Relaxed surfaces of AlPO4 (P2)

Miller indices refer to the conventional cell with roughly a = 5.2 Å, b = 11.3 Å, c = 5.1 Å, beta = 123.0°. A slab's termination, or an adsorbate's site, needn't be the most stable one. Unless it was free, the lattice is the bulk crystal's, which may come from another functional.

A (021) slab (9 Al, 36 O and 9 P atoms), relaxed in r2SCAN with the first 18 atoms held:
54
Lattice="5.2706 0 0 -0.4578 14.1599 0 0 0 23.3163" pbc="T T F"
O 0.708 8.335 10.383
O 3.442 1.534 10.518
Al 1.203 4.322 11.135
Al 3.61 11.43 11.156
O -0.303 12.381 11.219
O 4.101 9.659 11.384
O 2.593 5.382 11.525
P -0.229 8.565 11.676
P 2.635 1.608 11.771
O 1.65 2.808 11.762
O 4.105 7.256 11.784
O 1.828 0.378 12.019
O 5.084 4.97 12.06
O 2.251 11.733 12.06
Al 0.974 12.823 12.23
P 3.838 5.777 12.255
O 0.712 8.562 12.809
O 3.621 1.905 12.933
O 2.888 10.846 6.964
O 4.7 5.436 7.349
O 2.139 1.103 8.074
Al 3.684 6.745 8.21
O 4.879 8.018 8.205
P 2.218 11.191 8.214
O 1.228 12.361 8.201
Al 0.629 13.975 8.204
O 4.754 0.199 8.388
O 4.171 3.14 8.373
O 2.114 7.602 8.424
O 1.097 9.947 8.54
P 4.677 4.534 8.622
Al 3.661 1.449 8.747
P 0.917 8.47 8.811
O 0.728 4.475 9.439
O 3.706 5.462 9.43
O 3.056 11.216 9.472
O 3.643 5.815 13.8
O 0.32 12.686 13.878
O 3.092 9.256 14.379
O 1.656 4.445 14.489
Al 1.508 8.665 14.453
Al 3.97 1.574 14.581
O 1.584 6.891 14.728
O 3.752 14.086 14.856
O 0.11 2.58 14.981
P 2.527 5.756 14.979
Al 4.238 10.143 15.215
P -0.403 13.053 15.188
P 1.405 3.191 15.45
O 2.6 2.275 15.479
O 0.442 9.427 15.507
O 4.075 11.796 15.628
O 0.55 13.598 16.197
O 3.173 5.479 16.251

A (110) slab (18 Al, 72 O and 18 P atoms), relaxed in r2SCAN with the first 38 atoms held:
108
Lattice="10.3678 0 0 -2.2718 12.0468 0 0 0 26.1916" pbc="T T F"
Al 2.592 10.423 11.051
Al 7.776 10.423 11.051
O 1.444 9.241 11.416
O 6.628 9.241 11.416
P 3.728 6.167 11.743
P 8.912 6.167 11.743
O -0.186 6.913 11.726
O 4.998 6.913 11.726
O 0.649 3.243 12.042
O 5.833 3.243 12.042
O 2.458 6.703 12.261
O 7.642 6.703 12.261
O -1.8 11.204 12.431
O 3.384 11.204 12.431
Al 1.136 7.984 12.454
Al 6.32 7.984 12.454
O 3.947 4.799 12.57
O 9.131 4.799 12.57
P -0.32 3.638 13.111
P 4.864 3.638 13.111
O 3.895 2.622 13.628
O 9.079 2.622 13.628
O 1.977 0.517 13.804
O 7.161 0.517 13.804
P -1.456 11.534 13.845
P 3.728 11.534 13.845
O 0.828 8.202 14.07
O 6.012 8.202 14.07
O 0.596 4.123 14.297
O 5.78 4.123 14.297
Al 3.408 1.128 14.487
Al 8.592 1.128 14.487
O 4.839 0.216 14.574
O 10.023 0.216 14.574
O -1.112 10.331 14.658
O 4.072 10.331 14.658
Al -0.32 8.821 15.141
Al 4.864 8.821 15.141
O 8.137 10.73 7.431
O 5.178 10.523 7.473
Al 6.606 11.383 7.734
O 8.177 5.318 7.845
O 2.888 5.483 7.814
O 2.592 8.786 8.097
O 8.604 1.03 8.184
O 0.103 8.679 8.219
O 3.122 0.855 8.31
O 7.71 8.236 8.447
Al 4.186 9.635 8.498
Al -1.409 9.677 8.467
O 5.108 8.055 8.684
P 1.398 8.304 8.846
P 6.485 7.734 9.069
P 7.697 5.152 9.198
P 2.368 5.457 9.162
O 1.439 6.873 9.403
O 6.539 6.306 9.591
P 3.664 1.015 9.667
P 8.968 1.095 9.676
O 5.044 1.777 9.72
O 6.974 3.939 9.668
O 1.457 4.386 9.7
O -0.151 1.939 9.851
O 6.943 11.644 10.004
O -1.311 9.848 10.121
O 3.894 9.989 10.087
O 3.531 5.682 10.244
O 8.793 5.596 10.268
O 1.61 11.746 10.432
Al 6.344 2.516 10.503
Al 1.252 2.763 10.459
O 7.842 1.608 10.57
O 2.729 1.922 10.581
O 7.354 5.255 15.598
O 3.655 7.708 15.605
P 6.052 4.549 15.796
O -1.345 7.649 15.81
O 8.139 1.734 16.046
O 3.104 1.796 16.048
P 0.799 4.42 15.955
O 2.049 5.237 16.148
O 4.805 5.228 16.197
O 0.91 2.943 16.436
O -0.473 5.034 16.449
O 5.88 9.367 16.525
O 6.162 3.215 16.551
Al 8.497 6.237 16.596
O 0.304 9.901 16.565
Al 3.517 6.417 16.71
O 1.326 0.583 17.243
P 2.063 1.948 17.168
P 7.191 2.11 17.193
O 6.14 0.957 17.309
Al -0.906 10.938 17.633
O 7.809 10.417 17.75
O 2.491 10.461 17.765
Al 3.869 11.407 17.835
P 1.208 9.558 17.881
P 6.398 9.85 17.872
O 7.44 6.356 17.954
O 1.507 8.133 18.012
O 4.35 6.74 18.207
O 2.507 2.555 18.409
O 7.792 2.592 18.421
Al 5.989 7.081 18.393
O 5.432 10.965 18.355
O 6.35 8.727 18.9
O 0.244 10.314 18.85
